Relaxed structures: In0.8125Ga0.1875As/In0.75Al0.25As0.75Sb0.25 on InAs(001)

Each layer is strained to the substrate's lattice, and an alloy is one quasirandom cell.

A superlattice of the two layers (Al6As43Ga5In37Sb5), relaxed in r2SCAN:
96
Lattice="8.6069 0 0 0 8.6069 0 0 0 36.018" pbc="T T T"
In 8.585 4.335 0.639
Ga 4.326 4.349 0.726
In 0.004 8.579 0.733
In 4.305 8.568 0.761
As 2.233 4.318 2.065
As 6.378 4.412 2.156
As 2.156 8.603 2.245
As 6.451 8.498 2.288
In 6.426 2.19 3.645
In 2.189 2.21 3.658
In 2.179 6.405 3.675
Ga 6.426 6.416 3.665
As 8.505 6.436 5.046
As 0 2.161 5.116
As 4.402 6.353 5.146
As 4.311 2.253 5.221
Ga 4.328 4.316 6.602
In 8.588 4.316 6.605
In 4.322 8.589 6.609
In 8.586 8.586 6.606
As 2.254 4.315 8
As 6.356 4.3 8.031
As 2.16 8.601 8.12
As 6.445 0.002 8.154
In 2.189 2.196 9.609
In 6.418 2.196 9.616
In 2.188 6.415 9.6
In 6.417 6.41 9.606
As 8.595 2.173 11.101
As 8.604 6.429 11.071
As 4.315 2.255 11.208
As 4.302 6.349 11.176
Ga 4.311 4.321 12.613
In 8.584 4.318 12.639
In 4.326 8.588 12.595
In 8.568 8.588 12.591
As 2.153 0 14.046
As 2.263 4.303 14.012
As 6.329 4.395 14.09
As 6.435 8.51 14.172
In 2.214 2.151 15.542
In 2.198 6.456 15.541
In 6.386 2.173 15.57
Ga 6.386 6.431 15.559
As 8.506 6.432 16.874
As 0.008 2.162 16.971
As 4.38 6.471 17.087
As 4.286 2.135 17.19
Al 4.236 4.326 18.416
In 8.571 8.573 18.428
In 0.059 4.327 18.45
Al 4.321 8.584 18.493
As 2.232 8.566 19.832
As 2.267 4.339 19.897
As 6.361 8.596 19.916
Sb 6.349 4.313 19.99
In 2.191 2.122 21.364
In 2.207 6.484 21.462
In 6.422 2.038 21.565
In 6.412 6.57 21.598
As 0.064 2.131 22.949
As 4.235 2.031 23.036
As 0.044 6.477 23.001
As 4.263 6.567 23.136
In 0.09 0.017 24.54
Al 4.202 0.039 24.488
In 0.074 4.289 24.502
In 4.243 4.259 24.483
As 2.285 0.027 25.995
Sb 6.334 0.121 26.081
As 2.18 4.287 26.088
Sb 6.439 4.191 26.184
In 2.299 6.497 27.53
In 2.211 2.117 27.613
In 6.289 6.489 27.727
Al 6.405 2.122 27.829
As 8.567 2.088 29.06
Sb 0.052 6.499 29.145
As 4.341 2.13 29.26
As 4.225 6.481 29.358
In 0.116 4.178 30.636
Al 4.207 4.28 30.59
Al 4.286 0.029 30.696
In 0.006 0.105 30.8
As 2.28 4.249 32.129
Sb 6.368 4.285 32.102
As 6.312 0.034 32.152
As 2.291 0.055 32.176
In 2.218 6.443 33.635
In 6.411 6.53 33.728
In 6.386 2.094 33.793
In 2.248 2.167 33.77
As 0.031 6.491 35.134
As 0.006 2.122 35.208
As 4.29 6.371 35.291
As 4.322 2.241 35.413
